Relaxed structures: P4/nmm ZrSiSe(001) on R-3m BaTiF6(10-10)

4 cells of ZrSiSe(001) on 1 of BaTiF6(10-10), with [010] along [0001]; the film is strained by +1.8% and −0.6% in the plane and −0.7% along its normal. The learned potential PET-MAD placed the film on the substrate, for up to three pairs of terminations. DFT then relaxed up to 6 Å on each side of the interface, with the rest of the substrate held and the rest of the film rigid, and the same atoms of each slab alone.

The interface (9 Ba, 54 F, 16 Se, 16 Si, 9 Ti and 16 Zr atoms), relaxed in r2SCAN+rVV10:
120
Lattice="7.1765 0 0 0 7.3458 0 0 0 50.4" pbc="T T F"
F 4.718 0.002 6.854
F 7.165 1.252 7.511
F 0.005 6.113 7.512
Ti 6.004 0.004 8.181
Ba 2.388 0.004 8.464
F 4.875 1.337 8.998
F 7.14 3.68 9.022
F 4.883 6.009 8.999
F 2.309 2.408 9.551
F 2.312 4.944 9.554
F 7.057 0.005 9.778
Ti 1.176 3.676 10.374
Ba 4.8 3.675 10.434
F 2.444 0.002 11.099
F 0.134 2.379 11.214
F 0.132 4.972 11.214
F 4.696 1.285 11.823
F 2.383 3.676 11.83
F 4.697 6.062 11.823
Ba 7.161 0.002 12.516
Ti 3.585 0 12.597
F 4.849 3.673 13.206
F 2.457 1.294 13.326
F 2.457 6.052 13.326
F 7.111 2.379 13.953
F 7.111 4.967 13.953
F 4.719 0 14.073
Ba 2.392 3.673 14.7
Ti 5.981 3.673 14.7
F 0.065 0 15.326
F 4.849 2.379 15.447
F 4.849 4.967 15.447
F 2.327 1.294 16.073
F 2.327 6.052 16.073
F 7.111 3.673 16.193
Ti 1.196 0 16.82
Ba 4.784 0 16.82
F 2.457 3.673 17.447
F 0.065 1.294 17.567
F 0.065 6.052 17.567
F 4.719 2.379 18.194
F 4.719 4.967 18.194
F 2.327 0 18.314
Ba 0 3.673 18.941
Ti 3.588 3.673 18.941
F 4.849 0 19.567
F 2.457 2.379 19.688
F 2.457 4.967 19.688
F 7.111 1.294 20.314
F 7.111 6.052 20.314
F 4.719 3.673 20.434
Ba 2.39 0.002 21.048
Ti 5.984 0 21.053
F 4.873 1.289 21.823
F 0.003 3.674 21.804
F 4.871 6.058 21.824
F 2.245 2.381 22.417
F 2.241 4.975 22.421
F 7.117 0 22.553
Ba 4.768 3.675 23.178
Ti 1.206 3.675 23.27
F 2.664 0.007 23.653
F 0.064 2.4 24.077
F 0.06 4.946 24.078
F 2.451 3.674 24.605
F 4.691 1.344 24.707
F 4.692 6.011 24.711
Ba 7.052 0.002 25.237
Ti 3.467 0.005 25.328
F 2.219 6.107 25.849
F 2.216 1.243 25.855
F 4.53 0.011 26.898
Se 6.589 1.861 28.539
Se 6.589 5.52 28.54
Se 2.953 1.897 28.681
Se 2.952 5.485 28.683
Zr 4.755 0.018 29.621
Zr 1.183 0.018 29.705
Zr 1.177 3.691 29.714
Zr 4.766 3.691 29.694
Si 2.979 0.018 31.834
Si 6.549 0.018 31.827
Si 4.768 1.848 31.819
Si 1.171 1.852 31.839
Si 6.554 3.691 31.847
Si 1.171 5.53 31.839
Si 4.768 5.534 31.819
Si 2.973 3.691 31.851
Zr 2.97 1.855 33.99
Zr 6.558 1.855 33.99
Zr 2.97 5.527 33.99
Zr 6.558 5.527 33.99
Se 1.176 0.018 35.012
Se 4.764 0.018 35.012
Se 1.176 3.691 35.012
Se 4.764 3.691 35.012
Se 2.969 1.855 37.144
Se 6.557 1.855 37.144
Se 2.969 5.528 37.144
Se 6.557 5.528 37.144
Zr 1.175 0.018 38.165
Zr 4.763 0.018 38.165
Zr 1.175 3.691 38.165
Zr 4.763 3.691 38.165
Si 2.967 0.019 40.32
Si 6.556 0.019 40.32
Si 1.173 1.854 40.309
Si 4.762 1.854 40.309
Si 2.967 3.692 40.32
Si 6.556 3.692 40.32
Si 1.173 5.527 40.309
Si 4.762 5.527 40.309
Zr 2.97 1.855 42.456
Zr 6.559 1.855 42.456
Zr 2.97 5.528 42.456
Zr 6.559 5.528 42.456
Se 1.177 0.019 43.573
Se 4.765 0.019 43.573
Se 1.177 3.692 43.573
Se 4.765 3.692 43.573

The strained slab of P4/nmm ZrSiSe(001) alone (16 Se, 16 Si and 16 Zr atoms), relaxed in r2SCAN+rVV10:
48
Lattice="7.1765 0 0 0 7.3458 0 0 0 28" pbc="T T F"
Se 2.943 1.858 6.513
Se 6.532 1.858 6.513
Se 2.943 5.531 6.513
Se 6.532 5.531 6.513
Zr 1.149 0.022 7.611
Zr 4.737 0.022 7.611
Zr 1.149 3.695 7.612
Zr 4.737 3.695 7.611
Si 2.943 0.021 9.764
Si 6.531 0.021 9.764
Si 1.149 1.858 9.754
Si 4.737 1.858 9.753
Si 2.943 3.694 9.764
Si 6.531 3.694 9.764
Si 1.149 5.531 9.754
Si 4.737 5.531 9.753
Zr 2.943 1.857 11.915
Zr 6.532 1.857 11.915
Zr 2.943 5.53 11.915
Zr 6.532 5.53 11.915
Se 1.15 0.021 12.937
Se 4.738 0.021 12.937
Se 1.15 3.693 12.937
Se 4.738 3.693 12.937
Se 2.943 1.857 15.069
Se 6.531 1.857 15.069
Se 2.943 5.53 15.069
Se 6.531 5.53 15.069
Zr 1.149 0.021 16.091
Zr 4.737 0.021 16.091
Zr 1.149 3.694 16.091
Zr 4.737 3.694 16.091
Si 2.941 0.021 18.245
Si 6.529 0.021 18.245
Si 1.147 1.857 18.234
Si 4.735 1.857 18.234
Si 2.941 3.694 18.245
Si 6.529 3.694 18.245
Si 1.147 5.529 18.234
Si 4.735 5.529 18.234
Zr 2.944 1.858 20.382
Zr 6.532 1.858 20.382
Zr 2.944 5.53 20.382
Zr 6.532 5.53 20.382
Se 1.151 0.022 21.498
Se 4.739 0.022 21.498
Se 1.151 3.695 21.498
Se 4.739 3.695 21.498
